Relaxed crystal structures

TiSnSi (P-3m1), relaxed in r2SCAN:
{"group": "P-3m1", "cell": {"a": 3.469, "c": 11.319}, "sites": [["Ti", "2d", "1/3", "2/3", 0.1911], ["Sn", "2c", 0, 0, 0.3749], ["Si", "2d", "1/3", "2/3", 0.9484]]}

TiSnSi (P4/nmm), relaxed in r2SCAN:
{"group": "P4/nmm", "origin": 1, "cell": {"a": 3.574, "c": 8.573}, "sites": [["Si", "2a", 0, 0, 0], ["Ti", "2c", 0, 0.5, 0.2267], ["Sn", "2c", 0, 0.5, 0.6037]]}

TiSnSi (Fdd2), relaxed in r2SCAN:
{"group": "Fdd2", "cell": {"a": 5.218, "b": 9.084, "c": 8.845}, "sites": [["Ti", "8a", 0, 0, 0], ["Si", "8a", 0, 0, 0.3168], ["Sn", "8a", 0, 0, 0.6586]]}

TiSnSi (Pm), relaxed in r2SCAN:
{"group": "Pm", "cell": {"a": 6.493, "b": 54.261, "c": 4.899, "beta": 90.22}, "sites": [["Ti", "1a", 0.179, 0, 0.12], ["Ti", "1a", 0.6787, 0, 0.359], ["Si", "1a", 0.0433, 0, 0.6351], ["Si", "1a", 0.5431, 0, 0.8432], ["Ti", "2c", 0.8222, 0.0337, 0.8581], ["Ti", "2c", 0.3222, 0.0337, 0.619], ["Si", "2c", 0.9577, 0.0337, 0.3429], ["Si", "2c", 0.4579, 0.0337, 0.1347], ["Ti", "2c", 0.1789, 0.0674, 0.1197], ["Ti", "2c", 0.679, 0.0674, 0.3587], ["Si", "2c", 0.0432, 0.0674, 0.6348], ["Si", "2c", 0.543, 0.0674, 0.8431], ["Ti", "2c", 0.8223, 0.101, 0.8594], ["Ti", "2c", 0.3219, 0.1011, 0.6185], ["Si", "2c", 0.958, 0.101, 0.3441], ["Si", "2c", 0.4584, 0.101, 0.1343], ["Ti", "2c", 0.1797, 0.1346, 0.1218], ["Ti", "2c", 0.6803, 0.1348, 0.3578], ["Si", "2c", 0.0425, 0.1348, 0.6373], ["Si", "2c", 0.543, 0.1347, 0.8423], ["Ti", "2c", 0.8197, 0.1688, 0.8602], ["Ti", "2c", 0.3203, 0.1686, 0.619], ["Si", "2c", 0.9603, 0.1685, 0.3474], ["Si", "2c", 0.4589, 0.1684, 0.1297], ["Ti", "2c", 0.1824, 0.2015, 0.129], ["Ti", "2c", 0.6784, 0.2003, 0.3665], ["Si", "2c", 0.0407, 0.2042, 0.6269], ["Si", "2c", 0.5403, 0.2038, 0.857], ["Sn", "2c", 0.4027, 0.2419, 0.4102], ["Sn", "2c", 0.148, 0.2485, 0.8807], ["Sn", "2c", -0.1322, 0.2883, 0.8244], ["Sn", "2c", 0.6283, 0.2867, 0.3197], ["Sn", "2c", 0.3718, 0.3296, 0.3381], ["Sn", "2c", 0.1314, 0.3303, 0.8371], ["Sn", "2c", -0.1283, 0.3727, 0.8346], ["Sn", "2c", 0.631, 0.3722, 0.3339], ["Sn", "2c", 0.3721, 0.4148, 0.3357], ["Sn", "2c", 0.1314, 0.4151, 0.835], ["Sn", "2c", -0.1282, 0.4575, 0.8355], ["Sn", "2c", 0.631, 0.4574, 0.3348], ["Sn", "1b", 0.372, 0.5, 0.3357], ["Sn", "1b", 0.1312, 0.5, 0.835]]}

TiSnSi (P21/m), relaxed in r2SCAN:
{"group": "P2_1/m", "cell": {"a": 5.022, "b": 3.627, "c": 82.059, "beta": 90.53}, "sites": [["Si", "2e", 0.6447, 0.25, 0.0035], ["Ti", "2e", 0.1297, 0.25, 0.0138], ["Ti", "2e", 0.6315, 0.75, 0.0257], ["Si", "2e", 0.1496, 0.75, 0.0361], ["Si", "2e", 0.8622, 0.25, 0.0431], ["Ti", "2e", 0.3804, 0.25, 0.0534], ["Ti", "2e", 0.8821, 0.75, 0.0653], ["Si", "2e", 0.3671, 0.75, 0.0757], ["Si", "2e", 0.6566, 0.25, 0.0827], ["Ti", "2e", 0.1416, 0.25, 0.093], ["Ti", "2e", 0.6434, 0.75, 0.1049], ["Si", "2e", 0.1615, 0.75, 0.1152], ["Si", "2e", 0.8741, 0.25, 0.1223], ["Ti", "2e", 0.3922, 0.25, 0.1326], ["Ti", "2e", 0.8942, 0.75, 0.1445], ["Si", "2e", 0.3794, 0.75, 0.1549], ["Si", "2e", 0.6685, 0.25, 0.1619], ["Ti", "2e", 0.1535, 0.25, 0.1722], ["Ti", "2e", 0.6558, 0.75, 0.1841], ["Si", "2e", 0.1741, 0.75, 0.1944], ["Si", "2e", 0.8868, 0.25, 0.2016], ["Ti", "2e", 0.4045, 0.25, 0.2118], ["Ti", "2e", 0.9127, 0.75, 0.2236], ["Si", "2e", 0.3954, 0.75, 0.2346], ["Si", "2e", 0.682, 0.25, 0.2422], ["Ti", "2e", 0.1688, 0.25, 0.2515], ["Sn", "2e", 0.2522, 0.75, 0.2781], ["Sn", "2e", 0.7216, 0.25, 0.2756], ["Sn", "2e", 0.2157, 0.75, 0.3133], ["Sn", "2e", 0.721, 0.25, 0.3139], ["Sn", "2e", 0.2296, 0.75, 0.3517], ["Sn", "2e", 0.7283, 0.25, 0.3508], ["Sn", "2e", 0.2334, 0.75, 0.389], ["Sn", "2e", 0.7334, 0.25, 0.3879], ["Sn", "2e", 0.2384, 0.75, 0.4256], ["Sn", "2e", 0.7389, 0.25, 0.4258], ["Sn", "2e", 0.2441, 0.75, 0.4629], ["Sn", "2e", 0.7439, 0.25, 0.4627], ["Sn", "2e", 0.75, 0.25, 0.4997]]}

TiSnSi (P21), relaxed in r2SCAN:
{"group": "P2_1", "cell": {"a": 4.926, "b": 6.505, "c": 52.662, "beta": 91.04}, "sites": [["Ti", "2a", 0.8799, 0.1802, 0], ["Si", "2a", 0.3958, 0.0456, 0], ["Ti", "2a", 0.627, 0.8249, 0.0347], ["Ti", "2a", 0.3864, 0.3248, 0.0346], ["Si", "2a", 0.1112, 0.9595, 0.0346], ["Si", "2a", 0.9023, 0.4594, 0.0346], ["Ti", "2a", 0.8934, 0.1803, 0.0693], ["Ti", "2a", 0.1333, 0.6804, 0.0693], ["Si", "2a", 0.409, 0.0455, 0.0693], ["Si", "2a", 0.6177, 0.5455, 0.0693], ["Ti", "2a", 0.6413, 0.8253, 0.1039], ["Ti", "2a", 0.3986, 0.3246, 0.1039], ["Si", "2a", 0.1259, 0.9598, 0.1039], ["Si", "2a", 0.9151, 0.4602, 0.1039], ["Ti", "2a", 0.9085, 0.1812, 0.1383], ["Ti", "2a", 0.1453, 0.6816, 0.1386], ["Si", "2a", 0.4239, 0.0454, 0.1387], ["Si", "2a", 0.6296, 0.5453, 0.1384], ["Ti", "2a", 0.6573, 0.8221, 0.1735], ["Ti", "2a", 0.4103, 0.3265, 0.1733], ["Si", "2a", 0.1408, 0.9647, 0.1734], ["Si", "2a", 0.9202, 0.4585, 0.173], ["Ti", "2a", 0.9318, 0.1908, 0.208], ["Ti", "2a", 0.166, 0.6751, 0.2051], ["Si", "2a", 0.444, 0.0468, 0.2087], ["Si", "2a", 0.6571, 0.543, 0.2095], ["Sn", "2a", 0.2172, 0.449, 0.251], ["Sn", "2a", 0.1706, 0.9248, 0.2493], ["Sn", "2a", 0.678, 0.1626, 0.2612], ["Sn", "2a", 0.2054, 0.6207, 0.3026], ["Sn", "2a", 0.7085, 0.8667, 0.3039], ["Sn", "2a", 0.2211, 0.3574, 0.3466], ["Sn", "2a", 0.7212, 0.1201, 0.3481], ["Sn", "2a", 0.2278, 0.619, 0.3904], ["Sn", "2a", 0.7279, 0.857, 0.3914], ["Sn", "2a", 0.2369, 0.358, 0.4341], ["Sn", "2a", 0.737, 0.1192, 0.4349], ["Sn", "2a", 0.2456, 0.6186, 0.4779], ["Sn", "2a", 0.7457, 0.8576, 0.4785]]}

TiSnSi (P-1), relaxed in r2SCAN:
{"group": "P-1", "cell": {"a": 5.028, "b": 5.034, "c": 37.999, "alpha": 89.24, "beta": 87.75, "gamma": 75.04}, "sites": [["Ti", "2i", 0.0355, 0.4833, 0.3981], ["Ti", "2i", 0.1192, 0.9747, 0.5385], ["Ti", "2i", 0.1894, 0.9393, 0.334], ["Ti", "2i", 0.2512, 0.1918, 0.7172], ["Ti", "2i", 0.2732, 0.4313, 0.4746], ["Ti", "2i", 0.3462, 0.4029, 0.274], ["Ti", "2i", 0.4147, 0.6558, 0.6536], ["Ti", "2i", 0.428, 0.888, 0.4108], ["Sn", "2i", 0.0456, 0.6271, 0.213], ["Sn", "2i", 0.0953, 0.625, 0.0914], ["Sn", "2i", 0.1348, 0.6239, 0.9699], ["Sn", "2i", 0.1715, 0.6252, 0.8487], ["Sn", "2i", 0.323, 0.8764, 0.1548], ["Sn", "2i", 0.3651, 0.8738, 0.0308], ["Sn", "2i", 0.4047, 0.8755, 0.9091], ["Sn", "2i", 0.4299, 0.8824, 0.7878], ["Si", "2i", 0.0769, 0.9891, 0.6062], ["Si", "2i", 0.0741, 0.4654, 0.3308], ["Si", "2i", 0.1379, 0.7181, 0.7167], ["Si", "2i", 0.2323, 0.4464, 0.5424], ["Si", "2i", 0.246, 0.9199, 0.2654], ["Si", "2i", 0.3059, 0.1817, 0.6493], ["Si", "2i", 0.3856, 0.9032, 0.4787], ["Si", "2i", 0.4595, 0.6398, 0.5853]]}
